Relaxed structures from a DFT study of these cases:
- an O vacancy with added N near the interface of amorphous Al2O3 on bixbyite In2O3(001)
- an O vacancy near the interface of amorphous Al2O3 on bixbyite In2O3(001)

They can include metastable forms and reference structures, such as a clean host or a free molecule. Learned potentials proposed many of the starting structures, and made any amorphous part.

A periodic cell (Al44In48NO137, charge +1), relaxed in r2SCAN:
230
Lattice="10.1571 0 0 0 10.1571 0 0 0 26.5713" pbc="T T T"
O 6.488 4.032 0.114
O 1.951 4.521 0.256
O 3.871 9.481 0.328
In 2.676 7.774 0.928
In 0.208 9.835 1.046
In 7.868 2.693 1.105
In 0.076 4.963 1.066
In 7.589 7.758 1.124
In 5.282 0.576 1.234
In 2.7 2.789 1.212
In 5.337 5.434 1.241
O 9.311 1.241 2.091
O 1.192 6.439 2.128
O 6.301 9.1 2.13
O 4.195 4.036 2.222
O 3.998 6.797 2.326
O 1.713 9.171 2.4
O 3.657 1.343 2.538
O 8.735 4.133 2.478
O 6.783 6.34 2.518
O 9.065 8.66 2.456
O 6.499 1.744 2.62
O 1.37 3.63 2.672
In 7.822 0.123 3.309
In 2.649 5.246 3.294
In 0.474 7.765 3.629
In 4.912 2.681 3.748
In 9.972 2.673 3.666
In 5.512 7.76 3.654
In 2.658 0.156 3.973
In 7.786 5.226 4.046
O 1.344 1.703 4.83
O 6.437 3.676 4.836
O 9.104 6.814 4.799
O 4.003 8.731 4.753
O 8.736 1.267 4.873
O 3.651 4.142 4.903
O 1.727 6.355 4.87
O 6.789 9.196 4.854
O 6.318 6.441 5.236
O 1.244 9.11 5.203
O 4.101 1.339 5.277
O 9.2 4.03 5.257
In 0.15 0.496 6.212
In 2.683 2.706 6.21
In 7.776 2.693 6.222
In 5.218 4.897 6.226
In 0.156 5.585 6.198
In 2.669 7.779 6.191
In 7.754 7.783 6.196
In 5.233 9.971 6.194
O 6.339 1.359 7.215
O 1.255 4.046 7.202
O 4.098 6.442 7.183
O 9.18 9.127 7.187
O 3.646 9.204 7.539
O 1.713 1.285 7.582
O 6.797 4.119 7.576
O 8.732 6.359 7.554
O 1.338 6.82 7.637
O 6.42 8.758 7.628
O 9.105 1.733 7.659
O 4.025 3.662 7.677
In 7.752 0.172 8.414
In 2.676 5.242 8.396
In 4.866 7.795 8.72
In 9.949 7.784 8.733
In 0.493 2.702 8.757
In 5.582 2.701 8.775
In 2.699 0.173 9.084
In 7.777 5.24 9.085
O 6.413 6.826 9.827
O 4.044 1.724 9.918
O 9.112 3.652 9.922
O 3.622 6.382 9.934
O 1.328 8.768 9.865
O 6.803 1.271 10.024
O 1.715 4.135 9.972
O 8.727 9.218 9.951
O 6.386 4.049 10.339
O 9.184 6.44 10.334
O 4.115 9.148 10.328
O 1.27 1.365 10.352
In 5.219 5.6 11.215
In 2.665 7.82 11.249
In 2.705 2.691 11.293
In 7.771 2.715 11.342
In 0.14 4.882 11.28
In 7.736 7.807 11.254
In 0.145 9.991 11.285
In 5.204 0.523 11.354
O 4.14 4.041 12.161
O 1.202 6.441 12.308
O 6.318 9.131 12.333
O 9.226 1.39 12.36
O 6.776 6.375 12.555
O 4.007 6.875 12.629
O 1.385 3.657 12.721
O 8.805 4.116 12.75
O 9.102 8.788 12.675
O 1.694 9.174 12.656
O 3.642 1.295 12.784
O 6.432 1.774 12.813
In 7.77 0.157 13.448
In 2.702 5.313 13.35
In 0.427 7.729 13.833
In 5.5 7.707 13.834
In 10.149 2.667 13.884
In 4.852 2.81 13.88
In 7.817 5.361 14.093
In 2.659 0.03 14.226
O 3.745 4.331 14.793
O 8.788 7.085 14.821
O 4.184 8.969 14.977
O 1.29 1.423 15.115
O 6.633 3.568 15.069
O 6.802 9.247 15.112
O 8.809 1.173 15.154
O 6.16 6.215 15.219
O 2.028 6.382 15.167
O 1.13 8.948 15.434
O 9.199 3.844 15.545
O 4.606 1.445 15.565
Al 7.92 2.584 15.838
Al 5.271 9.97 15.934
Al 7.937 8.136 16.009
Al 0.072 0.162 16.125
Al 6.054 4.825 16.285
Al 3.019 4.989 16.285
O 1.513 3.966 16.399
Al 1.609 7.314 16.666
N 3.751 1.776 16.813
Al 1.95 2.208 16.779
Al 10.111 4.745 16.85
O 9.135 9.095 16.913
O 4.614 4.398 17.117
O 0.023 6.51 17.151
O 7.346 2.122 17.424
O 7.517 4.843 17.378
O 7.08 7.567 17.414
O 0.649 1.119 17.523
O 2.747 6.186 17.608
O 5.716 9.866 17.584
O 1.419 8.518 18.009
Al 4.16 3.079 18.293
O 9.731 3.934 18.433
Al 9.837 8.134 18.382
O 2.368 2.842 18.511
Al 7.58 6.241 18.471
Al 7.999 3.328 18.629
Al 6.56 0.894 18.657
Al 5.91 8.322 18.671
O 4.169 8.011 18.928
Al 0.801 0.722 19.27
Al 2.618 8.707 19.31
O 5.099 1.873 19.393
Al 1.075 3.591 19.44
Al 3.334 6.173 19.361
O 6.257 6.692 19.5
O 8.914 6.939 19.473
O 4.237 4.513 19.576
O 6.878 9.541 19.649
O 9.759 9.547 19.611
O 2.495 0.263 19.724
O 6.9 4.1 19.723
O 7.786 1.765 19.817
O 0.322 2.163 20.213
O 1.869 4.897 20.279
O 2.107 7.329 20.269
Al 5.887 5.373 20.633
Al 3.974 1.021 20.741
Al 8.307 9.728 20.703
Al 6.418 2.652 20.857
O 4.269 6.276 21.165
Al 3.643 4.2 21.33
Al 8.561 6.734 21.279
O 3.089 2.441 21.496
Al 9.236 2.288 21.551
Al 1.666 6.176 21.638
O 5.585 1.23 21.698
O 5.399 3.961 21.774
O 7.269 5.693 21.797
O 7.924 8.332 21.812
O 3.758 9.504 21.755
O 9.107 0.553 21.999
O 10.054 6.099 22.007
O 7.724 2.974 22.052
Al 3.986 7.725 22.172
O 0.136 3.384 22.498
O 2.502 4.66 22.674
Al 1.825 2.855 22.805
O 2.398 7.36 22.846
O 1.464 0.968 22.921
Al 6.927 4.236 23.082
Al 2.928 0.013 23.169
Al 6.94 8.268 23.349
Al 10.138 0.086 23.386
Al 5.741 1.187 23.447
Al 9.96 4.943 23.411
O 5.218 7.715 23.468
O 0.099 8.582 23.937
O 6.897 10.005 23.968
O 4.109 0.939 24.088
O 6.177 2.724 24.151
O 8.433 4.654 24.172
O 6.118 5.369 24.193
O 7.949 7.356 24.442
Al 1.759 7.719 24.526
O 1.647 3.153 24.587
O 0.855 5.882 24.557
O 2.502 9.363 24.629
O 9.475 1.064 24.764
Al 4.829 6.359 24.884
Al 2.325 4.87 25.138
O 4.104 4.59 25.316
Al 7.492 5.772 25.272
Al 7.916 0.348 25.365
O 3.136 6.823 25.436
Al 9.451 7.768 25.384
Al 0.461 2.252 25.561
Al 5.277 3.28 25.555
Al 3.236 0.481 25.722
O 6.018 6.745 26.289
O 0.881 8.084 26.308
O 8.611 9.147 26.297
O 4.226 2.013 26.416
O 1.591 1.173 26.511
O 6.943 1.169 26.517
O 8.794 6.336 26.547
O 9.589 3.222 26.557

A periodic cell (Al44In48NO137, charge -1), relaxed in r2SCAN:
230
Lattice="10.1571 0 0 0 10.1571 0 0 0 26.5713" pbc="T T T"
O 6.485 4.022 0.13
O 1.964 4.514 0.243
O 3.886 9.479 0.343
In 2.682 7.773 0.941
In 7.879 2.694 1.115
In 0.093 4.959 1.073
In 7.607 7.759 1.131
In 0.217 9.836 1.058
In 5.294 0.58 1.246
In 2.71 2.796 1.226
In 5.352 5.439 1.252
O 9.318 1.245 2.087
O 1.202 6.443 2.129
O 6.314 9.101 2.124
O 4.199 4.042 2.222
O 4.011 6.799 2.325
O 1.724 9.175 2.401
O 3.66 1.346 2.539
O 8.739 4.143 2.472
O 6.797 6.347 2.515
O 9.078 8.664 2.458
O 6.503 1.746 2.621
O 1.365 3.644 2.664
In 7.829 0.126 3.324
In 2.655 5.253 3.316
In 0.482 7.767 3.649
In 9.975 2.685 3.683
In 5.52 7.771 3.668
In 4.912 2.686 3.766
In 2.659 0.165 3.991
In 7.79 5.235 4.059
O 3.997 8.733 4.745
O 1.345 1.714 4.825
O 6.439 3.691 4.817
O 9.101 6.823 4.796
O 6.787 9.199 4.848
O 8.739 1.283 4.86
O 3.651 4.146 4.897
O 1.725 6.368 4.874
O 6.316 6.448 5.227
O 1.242 9.123 5.199
O 4.09 1.344 5.273
O 9.203 4.043 5.251
In 0.147 0.506 6.231
In 2.674 2.716 6.236
In 7.769 2.708 6.235
In 5.213 4.914 6.245
In 0.148 5.6 6.232
In 2.665 7.79 6.222
In 7.75 7.79 6.22
In 5.219 9.975 6.215
O 6.332 1.373 7.17
O 1.254 4.059 7.199
O 4.091 6.456 7.187
O 9.176 9.13 7.175
O 6.794 4.141 7.548
O 3.628 9.222 7.534
O 1.701 1.292 7.579
O 9.105 1.739 7.635
O 8.72 6.369 7.552
O 1.324 6.835 7.643
O 6.4 8.762 7.619
O 4.017 3.683 7.658
In 7.743 0.179 8.42
In 2.67 5.257 8.443
In 0.475 2.714 8.783
In 5.558 2.714 8.777
In 4.856 7.809 8.767
In 9.94 7.797 8.783
In 2.663 0.18 9.115
In 7.757 5.258 9.109
O 6.409 6.84 9.841
O 6.774 1.3 9.939
O 3.992 1.749 9.883
O 9.083 3.665 9.884
O 3.619 6.408 9.948
O 1.319 8.776 9.896
O 8.715 9.224 9.937
O 1.685 4.138 9.967
O 6.343 4.079 10.287
O 9.183 6.443 10.332
O 4.085 9.174 10.305
O 1.226 1.375 10.361
In 5.171 0.571 11.345
In 2.68 2.696 11.346
In 7.721 2.729 11.324
In 0.127 4.883 11.313
In 5.228 5.6 11.293
In 2.684 7.849 11.311
In 7.716 7.814 11.305
In 0.105 10.013 11.344
O 4.066 4.071 12.137
O 6.271 9.155 12.226
O 1.241 6.439 12.313
O 9.116 1.373 12.382
O 8.747 4.119 12.648
O 6.806 6.35 12.596
O 6.329 1.87 12.66
O 4.036 6.901 12.668
O 9.099 8.77 12.653
O 1.696 9.204 12.688
O 3.6 1.279 12.758
O 1.336 3.655 12.755
In 2.742 5.28 13.36
In 7.595 0.17 13.485
In 0.426 7.747 13.795
In 9.985 2.705 13.912
In 5.539 7.71 13.932
In 4.748 2.549 14.155
In 7.873 5.289 14.155
In 2.636 0.074 14.316
O 3.93 4.414 14.808
O 7.081 8.828 14.825
O 9.011 6.905 14.892
O 1.057 1.407 15.04
O 4.225 8.96 15.039
O 6.091 1.024 15.124
O 6.676 3.511 15.138
O 8.755 1.112 15.222
O 2.105 6.309 15.224
O 6.207 6.153 15.274
O 9.305 4.104 15.372
O 1.146 8.893 15.462
Al 7.351 1.999 15.803
N 3.572 1.427 15.905
Al 8.071 8.012 15.945
Al 4.879 0.125 16.038
Al 0.024 0.177 16.074
Al 6.032 4.737 16.246
Al 3.074 4.981 16.265
O 1.626 3.907 16.384
Al 2.003 2.116 16.602
Al 1.682 7.349 16.636
Al 0.072 4.789 16.696
O 9.178 9.054 16.917
O 4.641 4.154 17.138
O 0.136 6.518 17.22
O 7.476 4.879 17.399
O 7.113 7.612 17.372
O 0.741 1.073 17.487
O 7.348 2.053 17.574
O 2.875 6.165 17.62
O 5.596 9.896 17.593
O 1.494 8.518 18.034
O 9.792 3.948 18.306
O 2.483 2.781 18.444
Al 8.03 3.488 18.402
Al 7.619 6.319 18.406
Al 9.896 8.132 18.355
Al 4.194 3.197 18.527
Al 5.89 8.302 18.568
Al 6.546 0.81 18.71
O 4.183 7.994 18.997
Al 0.814 0.705 19.223
Al 1.127 3.58 19.318
Al 2.635 8.712 19.35
O 5.057 1.828 19.387
Al 3.401 6.224 19.37
O 6.24 6.593 19.41
O 8.929 6.953 19.461
O 6.854 9.408 19.602
O 9.779 9.546 19.597
O 6.974 3.906 19.73
O 4.313 4.559 19.651
O 2.508 0.268 19.757
O 7.76 1.442 20.06
O 0.336 2.18 20.139
O 1.905 4.86 20.257
O 2.144 7.316 20.297
Al 5.966 5.304 20.59
Al 8.277 9.826 20.649
Al 3.962 1.016 20.76
Al 6.506 2.559 20.907
O 4.316 6.252 21.219
Al 8.586 6.776 21.25
Al 3.704 4.243 21.404
Al 9.267 2.254 21.511
O 3.124 2.473 21.509
Al 1.682 6.157 21.622
O 5.558 1.215 21.733
O 7.328 5.672 21.744
O 5.467 3.937 21.785
O 7.926 8.366 21.798
O 3.765 9.491 21.774
O 9.2 0.531 22.012
O 10.074 6.112 21.996
O 7.774 2.935 22.11
Al 4.008 7.714 22.182
O 0.159 3.378 22.472
O 2.514 4.672 22.697
Al 1.838 2.853 22.793
O 1.517 0.972 22.944
O 2.419 7.346 22.856
Al 6.957 4.231 23.075
Al 2.961 10.155 23.195
Al 6.965 8.29 23.331
Al 0.027 0.082 23.393
Al 9.976 4.941 23.384
Al 5.755 1.187 23.473
O 5.24 7.734 23.483
O 0.13 8.575 23.948
O 6.921 10.018 23.976
O 4.134 0.92 24.123
O 6.186 2.726 24.168
O 8.454 4.667 24.165
O 6.143 5.382 24.17
O 7.967 7.374 24.432
Al 1.775 7.706 24.528
O 1.659 3.152 24.58
O 0.865 5.876 24.552
O 2.516 9.353 24.651
O 9.509 1.055 24.778
Al 4.848 6.361 24.878
Al 2.338 4.866 25.124
O 4.12 4.587 25.292
Al 7.512 5.794 25.252
Al 7.942 0.353 25.37
O 3.154 6.816 25.441
Al 9.469 7.77 25.385
Al 0.48 2.256 25.565
Al 5.283 3.276 25.569
Al 3.246 0.477 25.742
O 6.037 6.736 26.282
O 0.894 8.077 26.318
O 8.627 9.146 26.299
O 4.234 2.015 26.428
O 1.608 1.177 26.518
O 6.961 1.168 26.518
O 8.806 6.34 26.538
O 9.599 3.224 26.554

A periodic cell (Al44In48NO137, net moment 1 μB), relaxed in r2SCAN:
230
Lattice="10.1571 0 0 0 10.1571 0 0 0 26.5713" pbc="T T T"
O 6.475 4.035 0.126
O 1.955 4.52 0.262
O 3.876 9.487 0.344
In 2.676 7.779 0.946
In 7.87 2.703 1.114
In 0.08 4.97 1.078
In 7.599 7.766 1.137
In 0.21 9.841 1.06
In 5.288 0.583 1.246
In 2.702 2.796 1.234
In 5.347 5.444 1.259
O 9.312 1.249 2.089
O 1.199 6.445 2.136
O 6.307 9.105 2.133
O 4.198 4.042 2.228
O 4.006 6.802 2.334
O 1.719 9.178 2.407
O 3.66 1.346 2.545
O 8.738 4.141 2.478
O 6.796 6.347 2.523
O 9.074 8.666 2.464
O 6.503 1.748 2.624
O 1.367 3.642 2.677
In 7.826 0.127 3.323
In 2.656 5.251 3.315
In 0.482 7.768 3.649
In 9.978 2.676 3.68
In 5.523 7.765 3.671
In 4.916 2.683 3.765
In 2.667 0.157 3.991
In 7.794 5.229 4.06
O 1.352 1.706 4.831
O 6.447 3.679 4.828
O 9.111 6.813 4.803
O 4.006 8.726 4.756
O 8.748 1.27 4.868
O 3.656 4.141 4.904
O 1.731 6.36 4.881
O 6.797 9.191 4.855
O 6.324 6.439 5.237
O 1.254 9.112 5.208
O 4.103 1.334 5.279
O 9.212 4.033 5.258
In 0.161 0.496 6.228
In 2.687 2.703 6.228
In 7.786 2.695 6.232
In 5.226 4.898 6.24
In 0.162 5.585 6.226
In 2.678 7.778 6.219
In 7.763 7.778 6.215
In 5.234 9.962 6.212
O 6.352 1.352 7.179
O 1.266 4.044 7.215
O 4.106 6.439 7.192
O 9.195 9.116 7.184
O 3.652 9.201 7.546
O 1.723 1.277 7.585
O 9.122 1.725 7.646
O 6.808 4.12 7.561
O 8.739 6.357 7.558
O 6.423 8.745 7.629
O 4.032 3.662 7.662
O 1.346 6.816 7.652
In 7.768 0.157 8.415
In 2.687 5.232 8.429
In 0.504 2.69 8.781
In 5.578 2.683 8.761
In 4.882 7.778 8.755
In 9.963 7.784 8.769
In 2.701 0.169 9.11
In 7.78 5.238 9.099
O 6.43 6.809 9.85
O 6.802 1.264 9.95
O 4.028 1.732 9.899
O 9.117 3.659 9.882
O 1.345 8.763 9.896
O 1.734 4.109 9.996
O 3.646 6.357 9.951
O 8.744 9.207 9.954
O 6.358 4.038 10.297
O 9.213 6.43 10.336
O 4.124 9.138 10.313
O 1.265 1.358 10.367
In 5.212 0.527 11.34
In 7.766 2.704 11.301
In 0.171 4.875 11.302
In 5.234 5.541 11.266
In 2.694 7.822 11.285
In 7.761 7.782 11.288
In 0.152 9.991 11.339
In 2.709 2.665 11.359
O 4.134 3.995 12.286
O 1.263 6.429 12.315
O 6.32 9.105 12.288
O 9.192 1.377 12.358
O 8.795 4.107 12.635
O 6.824 6.303 12.573
O 4.039 6.845 12.618
O 3.644 1.224 12.726
O 6.404 1.809 12.666
O 9.11 8.784 12.689
O 1.733 9.18 12.707
O 1.406 3.663 12.801
In 7.689 0.169 13.443
In 2.756 5.296 13.412
In 5.56 7.622 13.817
In 0.48 7.744 13.819
In 10.011 2.717 13.896
In 4.76 2.635 14.039
In 7.908 5.272 14.141
In 2.704 0.054 14.329
O 8.96 6.977 14.809
O 4.132 4.729 14.911
O 6.634 3.594 15.039
O 4.28 8.916 14.952
O 6.939 8.966 15.008
O 1.043 1.419 15.061
O 8.701 1.134 15.182
O 5.959 1.18 15.201
O 2.024 6.356 15.207
O 6.349 6.298 15.297
O 9.263 4.08 15.378
O 1.173 8.934 15.483
N 3.398 1.716 15.624
Al 7.322 2.104 15.768
Al 5.521 9.792 15.818
Al 8.012 7.946 15.957
Al 0.003 0.176 16.076
Al 5.85 4.809 16.098
O 1.579 3.984 16.344
Al 3.047 5.03 16.308
Al 1.892 2.213 16.643
Al 0.004 4.816 16.699
Al 1.622 7.377 16.659
O 9.138 9.049 16.869
O 4.591 4.137 17.16
O 0.058 6.544 17.183
O 7.383 4.894 17.351
O 7.095 7.642 17.428
O 0.689 1.095 17.491
O 7.313 2.074 17.54
O 5.619 9.856 17.547
O 2.821 6.21 17.63
O 1.416 8.526 18.061
O 9.734 3.964 18.286
O 2.424 2.822 18.407
Al 7.95 3.52 18.368
Al 7.552 6.292 18.413
Al 9.81 8.151 18.36
Al 4.149 3.223 18.565
Al 5.849 8.296 18.634
Al 6.497 0.828 18.691
O 4.128 8.02 19.005
Al 0.747 0.717 19.236
O 4.985 1.811 19.348
Al 1.063 3.614 19.325
Al 3.329 6.238 19.405
O 6.184 6.606 19.424
Al 2.579 8.733 19.366
O 8.877 6.946 19.458
O 6.758 9.444 19.646
O 9.69 9.571 19.579
O 6.916 3.933 19.716
O 4.253 4.577 19.677
O 2.445 0.291 19.759
O 7.703 1.464 20.033
O 0.291 2.206 20.136
O 1.835 4.913 20.221
O 2.1 7.348 20.324
Al 5.927 5.33 20.615
Al 8.209 9.858 20.663
Al 3.929 1.023 20.765
Al 6.492 2.582 20.91
O 4.281 6.272 21.232
Al 8.557 6.791 21.259
Al 3.694 4.252 21.436
Al 9.255 2.281 21.532
O 3.095 2.491 21.502
Al 1.645 6.176 21.639
O 5.529 1.245 21.725
O 7.298 5.689 21.748
O 5.446 3.953 21.795
O 7.893 8.383 21.799
O 3.731 9.512 21.772
O 9.166 0.554 22.007
O 10.04 6.13 22.012
O 7.757 2.962 22.101
Al 3.978 7.734 22.198
O 0.14 3.399 22.483
O 2.475 4.688 22.675
Al 1.815 2.867 22.801
O 1.486 0.987 22.938
O 2.393 7.36 22.871
Al 6.939 4.246 23.088
Al 2.93 0.015 23.2
Al 6.939 8.304 23.341
Al 10.154 0.095 23.392
Al 9.954 4.958 23.402
Al 5.731 1.202 23.47
O 5.214 7.753 23.492
O 0.107 8.592 23.952
O 6.899 10.035 23.974
O 4.108 0.941 24.118
O 6.168 2.742 24.164
O 8.431 4.677 24.174
O 6.122 5.401 24.173
O 7.946 7.386 24.437
Al 1.755 7.723 24.543
O 1.646 3.168 24.585
O 0.85 5.885 24.564
O 2.497 9.369 24.656
O 9.489 1.072 24.777
Al 4.829 6.374 24.888
Al 2.32 4.881 25.149
O 4.101 4.597 25.287
Al 7.489 5.806 25.263
Al 7.924 0.366 25.371
Al 9.448 7.786 25.39
O 3.134 6.827 25.455
Al 0.467 2.266 25.569
Al 5.267 3.287 25.57
Al 3.233 0.489 25.747
O 6.02 6.747 26.29
O 0.877 8.087 26.323
O 8.61 9.161 26.304
O 4.223 2.023 26.431
O 1.595 1.187 26.522
O 6.944 1.183 26.518
O 8.792 6.351 26.542
O 9.588 3.237 26.557

A periodic cell (Al44In48NO137, net moment 1 μB), relaxed in r2SCAN:
230
Lattice="10.1571 0 0 0 10.1571 0 0 0 26.5713" pbc="T T T"
O 6.506 4.036 0.116
O 1.975 4.523 0.254
O 3.894 9.479 0.339
In 2.691 7.774 0.94
In 7.891 2.7 1.109
In 0.1 4.966 1.07
In 7.615 7.76 1.132
In 0.226 9.837 1.055
In 5.304 0.58 1.241
In 2.72 2.796 1.224
In 5.359 5.439 1.247
O 9.329 1.247 2.084
O 1.212 6.444 2.13
O 6.323 9.103 2.125
O 4.214 4.04 2.221
O 4.019 6.799 2.325
O 1.733 9.175 2.401
O 3.674 1.345 2.537
O 8.753 4.142 2.471
O 6.805 6.345 2.514
O 9.087 8.665 2.458
O 6.517 1.748 2.616
O 1.382 3.641 2.669
In 7.84 0.128 3.316
In 2.668 5.252 3.307
In 0.493 7.768 3.642
In 9.989 2.681 3.674
In 5.531 7.767 3.661
In 4.928 2.684 3.756
In 2.674 0.162 3.982
In 7.803 5.232 4.051
O 4.014 8.731 4.748
O 1.36 1.71 4.823
O 6.454 3.686 4.818
O 9.117 6.818 4.793
O 6.803 9.197 4.846
O 8.754 1.277 4.859
O 3.667 4.146 4.897
O 1.741 6.363 4.872
O 6.33 6.445 5.228
O 1.26 9.118 5.199
O 4.109 1.341 5.27
O 9.219 4.038 5.251
In 0.165 0.502 6.217
In 2.695 2.712 6.219
In 7.788 2.702 6.223
In 5.23 4.907 6.233
In 0.168 5.594 6.216
In 2.682 7.785 6.209
In 7.766 7.786 6.205
In 5.239 9.972 6.201
O 6.349 1.367 7.172
O 1.277 4.056 7.197
O 4.109 6.448 7.186
O 9.195 9.125 7.171
O 6.809 4.131 7.549
O 8.742 6.367 7.546
O 3.65 9.214 7.536
O 1.727 1.287 7.574
O 9.126 1.734 7.634
O 1.347 6.828 7.641
O 6.42 8.756 7.617
O 4.034 3.671 7.664
In 7.765 0.171 8.399
In 2.691 5.251 8.427
In 4.871 7.801 8.745
In 0.509 2.709 8.757
In 5.579 2.707 8.767
In 9.961 7.793 8.759
In 2.686 0.171 9.101
In 7.778 5.253 9.084
O 6.426 6.833 9.828
O 6.799 1.284 9.935
O 4.023 1.738 9.912
O 9.124 3.671 9.86
O 1.338 8.766 9.893
O 8.736 9.222 9.934
O 1.722 4.135 9.975
O 3.638 6.394 9.951
O 1.256 1.369 10.348
O 6.376 4.068 10.294
O 9.201 6.443 10.324
O 4.099 9.156 10.312
In 5.201 0.537 11.321
In 2.686 2.684 11.335
In 7.794 2.714 11.27
In 0.146 4.888 11.295
In 5.252 5.61 11.261
In 2.69 7.834 11.305
In 7.739 7.801 11.273
In 0.134 10.006 11.315
O 4.145 4.04 12.156
O 6.295 9.135 12.232
O 1.234 6.444 12.336
O 9.18 1.377 12.37
O 6.434 1.819 12.629
O 8.753 4.129 12.632
O 6.81 6.369 12.596
O 9.103 8.777 12.647
O 1.357 3.656 12.738
O 4.034 6.86 12.662
O 1.702 9.21 12.682
O 3.64 1.308 12.813
In 7.676 0.131 13.434
In 2.729 5.274 13.37
In 4.929 2.752 13.83
In 0.418 7.757 13.809
In 9.982 2.744 13.908
In 5.531 7.715 13.908
In 7.878 5.322 14.149
In 2.602 0.093 14.31
O 3.788 4.227 14.805
O 8.91 7.014 14.863
O 6.944 8.982 14.92
O 4.173 8.943 14.986
O 1.021 1.441 15.085
O 6.712 3.567 15.081
O 8.658 1.119 15.199
O 5.79 1.239 15.182
O 6.11 6.133 15.249
O 2.138 6.306 15.233
O 9.337 4.187 15.331
O 1.115 8.919 15.459
Al 7.239 2 15.782
Al 4.895 0.007 16.038
Al 8.002 8.091 15.959
Al 10.133 0.19 16.089
N 3.386 1.124 16.244
Al 6.041 4.735 16.264
Al 3.056 4.949 16.274
O 1.588 3.908 16.417
Al 1.879 2.141 16.723
Al 0.042 4.799 16.723
Al 1.686 7.33 16.656
O 9.139 9.08 16.932
O 4.63 4.093 17.11
O 0.119 6.528 17.196
O 7.478 4.861 17.392
O 7.092 7.58 17.366
O 0.638 1.084 17.534
O 7.3 2.054 17.548
O 2.868 6.141 17.628
O 5.655 9.846 17.568
O 1.479 8.515 18.028
O 9.766 3.945 18.32
Al 8.007 3.453 18.416
Al 7.618 6.301 18.408
Al 9.878 8.14 18.361
O 2.437 2.799 18.47
Al 4.168 3.185 18.545
Al 5.886 8.276 18.59
Al 6.526 0.796 18.712
O 4.165 8.001 18.983
Al 0.773 0.707 19.274
O 5.018 1.797 19.365
Al 1.094 3.6 19.364
Al 3.385 6.225 19.386
O 6.228 6.58 19.399
Al 2.618 8.718 19.354
O 8.922 6.948 19.456
O 4.294 4.556 19.648
O 6.825 9.398 19.625
O 9.755 9.537 19.613
O 6.942 3.905 19.72
O 2.473 0.272 19.764
O 7.732 1.445 20.024
O 0.311 2.194 20.17
O 1.889 4.877 20.272
O 2.128 7.323 20.297
Al 5.958 5.306 20.596
Al 8.252 9.832 20.664
Al 3.952 1.013 20.767
Al 6.509 2.562 20.911
O 4.311 6.262 21.208
Al 8.586 6.78 21.258
Al 3.704 4.242 21.414
O 3.119 2.477 21.508
Al 9.286 2.269 21.568
Al 1.679 6.169 21.638
O 5.558 1.222 21.728
O 7.327 5.672 21.734
O 5.464 3.941 21.785
O 7.923 8.368 21.804
O 3.758 9.497 21.767
O 9.185 0.539 22.018
O 10.07 6.117 22.005
O 7.778 2.947 22.1
Al 4.01 7.72 22.187
O 0.172 3.391 22.507
O 2.525 4.677 22.706
Al 1.853 2.858 22.816
O 1.511 0.974 22.937
O 2.42 7.355 22.858
Al 6.955 4.237 23.08
Al 2.954 10.156 23.196
Al 6.965 8.293 23.342
Al 0.025 0.079 23.397
Al 9.973 4.956 23.404
Al 5.753 1.189 23.473
O 5.239 7.742 23.484
O 0.129 8.574 23.948
O 6.922 10.023 23.977
O 4.13 0.924 24.116
O 6.186 2.732 24.16
O 8.449 4.668 24.168
O 6.141 5.393 24.164
O 7.969 7.372 24.436
Al 1.776 7.71 24.535
O 1.686 3.147 24.598
O 0.873 5.877 24.559
O 2.514 9.358 24.653
O 9.514 1.059 24.778
Al 4.851 6.367 24.883
Al 2.351 4.872 25.136
O 4.133 4.593 25.308
Al 7.506 5.791 25.262
Al 7.946 0.358 25.37
O 3.156 6.819 25.441
Al 9.469 7.772 25.389
Al 0.491 2.256 25.569
Al 5.294 3.278 25.571
Al 3.251 0.48 25.743
O 6.04 6.742 26.283
O 0.897 8.078 26.319
O 8.63 9.151 26.3
O 4.244 2.016 26.426
O 1.615 1.175 26.524
O 6.964 1.179 26.513
O 8.81 6.342 26.541
O 9.611 3.23 26.551
